Relaxed structures from a DFT study of interstitial Cu in Cu2Al3 (P-3m1)

They can include metastable forms and reference structures, such as a clean host or a free molecule. Learned potentials proposed many of the starting structures, and made any amorphous part.

A periodic cell (Al81Cu55), relaxed in r2SCAN:
136
Lattice="6.1526 -10.6565 0 -6.1526 -10.6565 0 0 0 -14.975" pbc="T T T"
Cu 0.001 -16.575 -14.181
Cu -2.051 -13.018 -14.168
Cu 2.071 -13.035 -14.187
Cu -4.097 -9.473 -14.169
Cu -0.004 -9.475 -14.168
Cu 4.102 -9.473 -14.181
Cu -2.05 -5.897 -14.187
Cu 2.05 -5.918 -14.181
Cu -0.018 -2.378 -14.187
Al -4.159 -11.872 -13.252
Al 0.06 -11.874 -13.252
Al -2.05 -8.22 -13.252
Al 0 -18.944 -13.237
Al -2.051 -15.392 -13.237
Al 2.052 -15.392 -13.227
Al 4.102 -11.841 -13.227
Al 2.051 -8.287 -13.237
Al 0 -4.735 -13.227
Cu -2.048 -10.654 -12.478
Al -0.001 -16.576 -11.732
Al -2.05 -13.091 -11.708
Al 2.052 -13.024 -11.722
Al 4.103 -9.471 -11.733
Al -4.16 -9.438 -11.708
Al 0.061 -9.438 -11.708
Al -2.05 -5.92 -11.723
Al 2.052 -5.92 -11.732
Al 0.001 -2.367 -11.723
Cu -0.019 -18.933 -10.772
Cu -2.051 -15.414 -10.771
Cu 2.05 -15.393 -10.778
Cu -4.096 -11.837 -10.792
Cu -0.004 -11.838 -10.792
Cu 4.103 -11.838 -10.778
Cu -2.049 -8.294 -10.793
Cu 2.071 -8.277 -10.772
Cu 0.002 -4.736 -10.778
Al -4.104 -14.2 -9.981
Al 0.003 -14.2 -9.981
Al -6.146 -10.662 -9.981
Al 2.046 -10.662 -9.982
Al -4.093 -7.106 -9.982
Al -0.008 -7.106 -9.981
Al 4.102 -7.104 -9.958
Al -2.05 -3.552 -9.967
Al -2.05 -10.656 -9.898
Cu 0.005 -16.574 -9.19
Cu -2.051 -13.034 -9.169
Cu 2.059 -13.029 -9.173
Cu -4.109 -9.468 -9.169
Cu 0.008 -9.468 -9.169
Cu 4.102 -9.477 -9.191
Cu -2.05 -5.91 -9.173
Cu 2.047 -5.917 -9.191
Cu -0.008 -2.372 -9.173
Al 0.002 -18.945 -8.232
Al -2.051 -15.391 -8.232
Al 2.054 -15.39 -8.229
Al -4.112 -11.846 -8.24
Al 0.01 -11.846 -8.24
Al 4.102 -11.844 -8.229
Al -2.05 -8.277 -8.241
Al 2.05 -8.289 -8.232
Al -0.003 -4.734 -8.229
Al 0.001 -16.576 -6.742
Al -2.051 -13.025 -6.732
Al 2.054 -13.026 -6.731
Al -4.102 -9.471 -6.733
Al 0.001 -9.472 -6.732
Al 4.102 -9.473 -6.742
Al -2.05 -5.916 -6.731
Al 2.05 -5.92 -6.742
Al -0.003 -2.369 -6.731
Cu -0.003 -18.942 -5.79
Cu -2.051 -15.396 -5.789
Cu 2.049 -15.393 -5.78
Cu -4.102 -11.84 -5.793
Cu 0 -11.84 -5.793
Cu 4.102 -11.837 -5.781
Cu -2.051 -8.288 -5.793
Cu 2.054 -8.286 -5.789
Cu 0.003 -4.737 -5.78
Al -4.1 -14.205 -4.992
Al -0.002 -14.205 -4.992
Al -6.149 -10.656 -4.992
Al -2.051 -10.656 -4.992
Al 2.048 -10.656 -4.992
Al -4.1 -7.107 -4.992
Al -0.001 -7.107 -4.992
Al 4.102 -7.104 -4.991
Al -2.05 -3.551 -4.994
Cu 0.003 -16.575 -4.204
Cu -2.051 -13.024 -4.191
Cu 2.054 -13.026 -4.195
Cu -4.101 -9.472 -4.192
Cu 0 -9.472 -4.191
Cu 4.102 -9.475 -4.204
Cu -2.05 -5.916 -4.195
Cu 2.049 -5.918 -4.204
Cu -0.003 -2.369 -4.195
Al -0.003 -18.942 -3.254
Al -2.051 -15.396 -3.253
Al -4.103 -11.841 -3.252
Al 0.001 -11.841 -3.252
Al -2.051 -8.287 -3.252
Al 2.054 -8.286 -3.253
Al 2.05 -15.392 -3.243
Al 4.102 -11.839 -3.243
Al 0.001 -4.736 -3.243
Al -0.003 -16.578 -1.755
Al 2.05 -13.023 -1.752
Al 4.102 -9.468 -1.755
Al -2.051 -5.921 -1.752
Al 2.054 -5.922 -1.755
Al 0.001 -2.367 -1.752
Al -2.051 -13.036 -1.744
Al -4.112 -9.466 -1.745
Al 0.01 -9.466 -1.745
Cu -0.008 -18.939 -0.811
Cu -2.051 -15.402 -0.811
Cu 2.047 -15.394 -0.794
Cu -4.109 -11.844 -0.815
Cu 0.008 -11.845 -0.815
Cu 4.102 -11.835 -0.794
Cu -2.051 -8.278 -0.815
Cu 2.059 -8.283 -0.812
Cu 0.005 -4.738 -0.794
Al -2.051 -10.655 -0.085
Al -4.093 -14.206 -0.003
Al -0.008 -14.206 -0.003
Al 2.045 -10.65 -0.003
Al -6.146 -10.65 -0.003
Al -4.104 -7.111 -0.003
Al 0.003 -7.112 -0.003
Al 4.102 -7.104 -0.017
Al -2.05 -3.551 -0.026

A periodic cell (Al81Cu55), relaxed in r2SCAN:
136
Lattice="6.1526 -10.6565 0 -6.1526 -10.6565 0 0 0 -14.975" pbc="T T T"
Al -2.049 -17.759 -14.967
Al 2.049 -17.759 -14.967
Al 0 -14.213 -14.972
Cu 0 -16.584 -14.166
Cu -2.052 -13.027 -14.178
Cu 2.051 -13.027 -14.178
Cu -4.098 -9.472 -14.186
Cu 0 -9.47 -14.181
Cu 4.097 -9.472 -14.186
Cu -2.05 -5.924 -14.175
Cu 2.05 -5.924 -14.175
Cu 0 -2.372 -14.194
Al 0 -18.965 -13.231
Al -2.049 -15.389 -13.232
Al 2.049 -15.388 -13.232
Al -4.107 -11.839 -13.24
Al 0 -11.845 -13.228
Al 4.106 -11.839 -13.24
Al -2.047 -8.295 -13.218
Al 2.047 -8.295 -13.218
Al 0 -4.737 -13.229
Al 0 -16.615 -11.721
Al -2.073 -12.999 -11.724
Al 2.072 -12.999 -11.724
Al -4.091 -9.483 -11.733
Al 0 -9.491 -11.735
Al 4.091 -9.483 -11.733
Al -2.052 -5.929 -11.734
Al 2.051 -5.929 -11.734
Al 0 -2.363 -11.742
Cu 0 -18.966 -10.794
Cu -2.065 -15.402 -10.796
Cu 2.065 -15.402 -10.796
Cu -4.104 -11.831 -10.794
Cu 0 -11.827 -10.792
Cu 4.103 -11.831 -10.794
Cu -2.055 -8.311 -10.764
Cu 2.055 -8.311 -10.764
Cu 0 -4.732 -10.785
Al 0 -14.194 -10.22
Al -2.039 -17.76 -9.981
Al 2.038 -17.76 -9.981
Al -4.102 -14.202 -9.996
Al 4.101 -14.202 -9.997
Al 0 -7.103 -10.028
Al 0 0 -10.007
Al -2.018 -10.696 -9.885
Al 2.017 -10.696 -9.885
Cu 0 -16.51 -9.153
Cu -2.037 -13.082 -9.166
Cu 2.037 -13.082 -9.166
Cu -4.093 -9.468 -9.192
Cu 4.092 -9.468 -9.192
Cu -0.001 -9.409 -9.228
Cu -2.016 -5.941 -9.202
Cu 2.016 -5.941 -9.202
Cu 0 -2.37 -9.197
Al 0 -18.929 -8.252
Al -2.172 -15.453 -8.259
Al 2.172 -15.454 -8.26
Al -4.132 -11.828 -8.258
Al 4.132 -11.828 -8.258
Cu 0.001 -11.717 -8.275
Al -2.032 -8.284 -8.229
Al 2.032 -8.284 -8.229
Al 0 -4.734 -8.242
Al 0 -14.074 -7.553
Al 0 -9.582 -6.774
Al 0 -16.636 -6.71
Al -2.165 -12.88 -6.732
Al 2.165 -12.879 -6.732
Al -4.104 -9.453 -6.741
Al 4.104 -9.453 -6.741
Al -2.035 -5.927 -6.724
Al 2.034 -5.927 -6.724
Al 0 -2.363 -6.745
Cu 0 -18.941 -5.777
Cu -2.043 -15.351 -5.822
Cu 2.042 -15.35 -5.823
Cu 0 -11.913 -5.783
Cu -4.146 -11.801 -5.778
Cu 4.146 -11.801 -5.778
Cu -2.042 -8.299 -5.785
Cu 2.041 -8.299 -5.785
Cu 0 -4.73 -5.791
Al 0 -21.289 -4.962
Al -4.101 -14.207 -4.997
Al 4.1 -14.207 -4.997
Al -2.039 -10.656 -4.972
Al 2.039 -10.656 -4.972
Al -4.086 -7.084 -4.993
Al 0 -7.109 -4.994
Al 4.086 -7.084 -4.993
Al -0.001 -14.233 -4.834
Cu -0.001 -16.602 -4.176
Cu -2.057 -13.027 -4.189
Cu 2.056 -13.028 -4.189
Cu -4.093 -9.461 -4.196
Cu 0 -9.458 -4.197
Cu 4.093 -9.462 -4.196
Cu -2.034 -5.922 -4.18
Cu 2.033 -5.923 -4.18
Cu 0 -2.36 -4.203
Al -2.075 -15.411 -3.252
Al 2.074 -15.411 -3.252
Al 0 -18.949 -3.235
Al -4.098 -11.837 -3.242
Al 0 -11.819 -3.248
Al 4.097 -11.837 -3.242
Al -2.044 -8.284 -3.236
Al 2.043 -8.284 -3.236
Al 0 -4.733 -3.242
Al 0 -2.366 -1.757
Al 0 -16.577 -1.736
Al -2.047 -13.03 -1.746
Al 2.046 -13.03 -1.747
Al -4.098 -9.468 -1.748
Al 0 -9.468 -1.743
Al 4.098 -9.469 -1.748
Al -2.042 -5.923 -1.737
Al 2.041 -5.923 -1.737
Cu 0 -18.947 -0.792
Cu -2.053 -15.396 -0.801
Cu 2.052 -15.396 -0.801
Cu -4.102 -11.841 -0.801
Cu 0 -11.842 -0.801
Cu 4.101 -11.841 -0.801
Cu -2.052 -8.289 -0.783
Cu 2.051 -8.29 -0.784
Cu 0 -4.728 -0.792
Al -4.098 -14.211 -0.004
Al 4.098 -14.211 -0.004
Al -2.049 -10.661 -0.002
Al 2.048 -10.661 -0.002
Al 0 -7.101 0
Al 0 0 -0.005

A periodic cell (Al81Cu55), relaxed in r2SCAN:
136
Lattice="6.1526 -10.6565 0 -6.1526 -10.6565 0 0 0 -14.975" pbc="T T T"
Al 0 -14.208 -14.967
Al 0.001 0.001 -14.96
Cu 0 -16.572 -14.166
Cu -2.047 -13.025 -14.166
Cu 2.048 -13.025 -14.166
Cu -4.099 -9.47 -14.185
Cu 0 -9.465 -14.182
Cu 4.1 -9.47 -14.185
Cu -2.045 -5.922 -14.182
Cu 2.046 -5.922 -14.182
Cu 0 -2.369 -14.185
Al 0 -18.925 -13.229
Al -2.053 -15.393 -13.231
Al 2.053 -15.393 -13.231
Al -4.085 -11.849 -13.229
Al 0 -11.837 -13.231
Al 4.086 -11.849 -13.229
Al -2.053 -8.289 -13.224
Al 2.054 -8.289 -13.224
Al 0 -4.732 -13.224
Al 0 -16.528 -11.69
Al -2.009 -13.047 -11.69
Al 2.01 -13.047 -11.69
Al -4.109 -9.476 -11.741
Al 0 -9.474 -11.739
Al 4.11 -9.476 -11.741
Al -2.053 -5.918 -11.739
Al 2.053 -5.918 -11.739
Al 0 -2.358 -11.741
Cu 0 -18.955 -10.799
Cu -2.082 -15.41 -10.79
Cu 2.083 -15.41 -10.79
Cu -4.11 -11.834 -10.799
Cu 0 -11.803 -10.79
Cu 4.111 -11.834 -10.799
Cu -2.06 -8.293 -10.776
Cu 2.061 -8.293 -10.776
Cu 0 -4.724 -10.776
Cu 0 -14.208 -10.228
Al -2.028 -17.754 -9.998
Al 2.029 -17.754 -9.998
Al -4.085 -14.192 -9.998
Al 4.086 -14.191 -9.998
Al -2.056 -10.678 -9.998
Al 2.057 -10.678 -9.998
Al 0 -7.103 -10.039
Al 0.001 0.001 -10.001
Cu -4.098 -9.47 -9.197
Cu 4.099 -9.47 -9.197
Cu 0 -9.422 -9.213
Cu -2.007 -5.944 -9.213
Cu 2.008 -5.944 -9.213
Cu 0 -2.371 -9.197
Cu 0.001 -16.501 -9.137
Cu -1.986 -13.061 -9.137
Cu 1.987 -13.061 -9.137
Al 0 -18.934 -8.259
Al -2.199 -15.477 -8.27
Al 2.2 -15.477 -8.27
Al -4.093 -11.844 -8.259
Al 4.094 -11.844 -8.259
Al 0.001 -11.668 -8.27
Al -2.055 -8.29 -8.242
Al 2.056 -8.29 -8.242
Al 0 -4.729 -8.242
Al 0.001 -14.208 -7.7
Al 0 -16.682 -6.704
Al -2.142 -12.971 -6.704
Al 2.143 -12.97 -6.704
Al -4.106 -9.474 -6.745
Al 4.107 -9.474 -6.745
Al 0 -9.438 -6.728
Al -2.021 -5.936 -6.728
Al 2.022 -5.936 -6.728
Al 0 -2.362 -6.745
Cu 0 -18.977 -5.781
Cu -2.054 -15.394 -5.812
Cu 2.055 -15.394 -5.813
Cu -4.13 -11.823 -5.781
Cu 0 -11.836 -5.813
Cu 4.131 -11.823 -5.781
Cu -2.054 -8.29 -5.788
Cu 2.055 -8.29 -5.788
Cu 0 -4.731 -5.788
Al 0 -14.208 -4.95
Al -2.045 -10.654 -4.982
Al 2.046 -10.654 -4.982
Al -4.097 -7.099 -4.982
Al 0 -7.103 -4.971
Al 4.097 -7.1 -4.982
Al -2.051 -3.557 -4.982
Al 2.052 -3.557 -4.982
Al 0.001 0.001 -4.966
Cu 0 -16.577 -4.185
Cu -2.052 -13.023 -4.185
Cu 2.052 -13.023 -4.185
Cu -4.099 -9.47 -4.197
Cu 0 -9.463 -4.184
Cu 4.099 -9.47 -4.197
Cu -2.043 -5.923 -4.184
Cu 2.044 -5.923 -4.184
Cu 0 -2.37 -4.197
Al -2.063 -15.399 -3.251
Al 2.064 -15.399 -3.252
Al 0 -11.825 -3.252
Al 0 -18.942 -3.24
Al -4.1 -11.84 -3.24
Al 4.101 -11.841 -3.24
Al -2.05 -8.287 -3.237
Al 2.051 -8.287 -3.237
Al 0 -4.736 -3.237
Al 0 -16.571 -1.741
Al -2.046 -13.026 -1.741
Al 2.047 -13.026 -1.741
Al -4.102 -9.472 -1.747
Al 0 -9.469 -1.741
Al 4.103 -9.472 -1.747
Al -2.048 -5.921 -1.741
Al 2.049 -5.921 -1.741
Al 0 -2.366 -1.747
Cu 0 -18.945 -0.796
Cu -2.051 -15.392 -0.803
Cu 2.052 -15.392 -0.803
Cu -4.102 -11.839 -0.796
Cu 0 -11.839 -0.803
Cu 4.103 -11.839 -0.796
Cu -2.054 -8.289 -0.788
Cu 2.054 -8.289 -0.788
Cu 0 -4.732 -0.788
Al -2.048 -17.755 -0.002
Al 2.049 -17.755 -0.002
Al -4.096 -14.208 -0.002
Al 4.097 -14.208 -0.002
Al -2.047 -10.66 -0.002
Al 2.048 -10.66 -0.002
Al 0 -7.103 -0.005

A periodic cell (Al81Cu55), relaxed in r2SCAN:
136
Lattice="6.1526 -10.6565 0 -6.1526 -10.6565 0 0 0 -14.975" pbc="T T T"
Al 0.004 -14.211 -14.971
Al -6.149 -10.65 -14.952
Al 2.051 -10.653 -14.97
Cu 0.002 -16.574 -14.166
Cu -2.044 -13.024 -14.183
Cu 2.052 -13.019 -14.169
Cu -4.103 -9.471 -14.167
Cu 0 -9.469 -14.178
Cu 4.103 -9.472 -14.168
Cu -2.046 -5.92 -14.179
Cu 2.05 -5.924 -14.196
Cu -0.003 -2.362 -14.187
Al 0.004 -18.919 -13.218
Al -2.06 -15.392 -13.238
Al 2.057 -15.396 -13.233
Al -4.081 -11.861 -13.23
Al -0.001 -11.836 -13.218
Al 4.086 -11.85 -13.208
Al -2.055 -8.284 -13.233
Al 2.05 -8.286 -13.223
Al 0.01 -4.728 -13.244
Al -0.021 -16.493 -11.693
Al -1.996 -13.06 -11.713
Al 2.002 -13.051 -11.711
Al -4.104 -9.507 -11.72
Al -0.001 -9.479 -11.734
Al 4.102 -9.471 -11.73
Al -2.022 -5.898 -11.722
Al 2.055 -5.914 -11.742
Al 0.003 -2.364 -11.739
Cu -0.014 -18.945 -10.792
Cu -2.074 -15.393 -10.793
Cu 2.072 -15.381 -10.8
Cu -4.093 -11.857 -10.797
Cu -0.005 -11.839 -10.767
Cu 4.105 -11.845 -10.77
Cu -2.04 -8.295 -10.799
Cu 2.047 -8.28 -10.778
Cu 0.016 -4.722 -10.803
Al 2.046 -17.753 -10.205
Al -2.047 -17.747 -9.993
Al -4.093 -14.206 -10.01
Cu 0.004 -14.233 -9.962
Al -6.137 -10.654 -9.986
Al -2.059 -10.658 -9.992
Al 2.047 -10.656 -10.027
Al -0.01 -7.087 -9.995
Al -2.049 -3.562 -9.983
Cu 0.026 -16.631 -9.156
Cu -2.059 -13.01 -9.204
Cu 2.066 -12.965 -9.213
Cu 0.036 -9.495 -9.206
Cu 4.061 -9.496 -9.201
Cu 2.054 -5.918 -9.201
Cu 0.001 -2.363 -9.195
Cu -4.098 -9.418 -9.149
Cu -2.107 -5.936 -9.147
Al -0.131 -19.022 -8.264
Al -2.015 -15.35 -8.29
Al 1.947 -15.21 -8.312
Al 0.001 -11.899 -8.264
Al -4.096 -11.848 -8.259
Al -1.92 -8.355 -8.27
Al 0.016 -4.723 -8.265
Al 4.1 -11.844 -8.236
Al 2.048 -8.283 -8.242
Al 2.052 -17.727 -7.519
Al 2.071 -5.907 -6.759
Al -0.144 -16.519 -6.713
Al -2.055 -13.017 -6.749
Al 2.06 -13.006 -6.726
Al -4.101 -9.595 -6.711
Al 0.021 -9.502 -6.736
Al 4.078 -9.485 -6.721
Al -1.924 -5.83 -6.719
Al 0.005 -2.362 -6.744
Cu 2.049 -15.442 -5.855
Cu 0.022 -18.931 -5.818
Cu -2.089 -15.364 -5.783
Cu -4.102 -11.869 -5.774
Cu 0 -11.845 -5.79
Cu 4.108 -11.843 -5.778
Cu -2.073 -8.266 -5.831
Cu 2.049 -8.281 -5.79
Cu 0.044 -4.71 -5.783
Al -4.1 -14.2 -4.957
Al 0.018 -14.21 -4.997
Al 4.086 -14.21 -4.988
Al 2.053 -10.654 -4.968
Al -2.041 -10.643 -4.988
Al 6.145 -10.645 -4.984
Al -0.003 -7.111 -5.006
Al 4.104 -7.114 -4.981
Al -4.103 -7.109 -4.825
Cu -0.009 -16.572 -4.179
Cu -2.041 -13.019 -4.201
Cu 2.052 -13.007 -4.174
Cu -4.103 -9.486 -4.177
Cu 0.014 -9.476 -4.186
Cu 4.093 -9.477 -4.171
Cu -2.043 -5.917 -4.188
Cu 2.05 -5.922 -4.21
Cu -0.009 -2.362 -4.198
Al 2.05 -15.362 -3.261
Al -2.024 -8.303 -3.256
Al -0.024 -18.958 -3.242
Al -2.049 -15.389 -3.244
Al -4.1 -11.843 -3.236
Al 0.003 -11.837 -3.236
Al 4.098 -11.837 -3.226
Al 2.051 -8.287 -3.238
Al -0.001 -4.736 -3.247
Al 2.053 -5.918 -1.759
Al 0.005 -16.576 -1.739
Al -2.046 -13.022 -1.75
Al 2.05 -13.016 -1.731
Al -4.101 -9.469 -1.737
Al 0.009 -9.475 -1.74
Al 4.097 -9.475 -1.727
Al -2.057 -5.921 -1.749
Al -0.002 -2.365 -1.749
Cu 0.001 -18.944 -0.79
Cu -2.051 -15.39 -0.803
Cu 2.052 -15.391 -0.806
Cu -4.103 -11.84 -0.795
Cu -0.003 -11.839 -0.785
Cu 4.106 -11.84 -0.773
Cu -2.048 -8.287 -0.805
Cu 2.051 -8.28 -0.788
Cu 0 -4.736 -0.807
Al -2.045 -17.759 0
Al -2.053 -10.651 0.001
Al -4.099 -7.102 0.001
Al -0.004 -7.103 -0.004
Al -2.053 -3.555 -0.002
Al 2.051 -3.551 -0.009
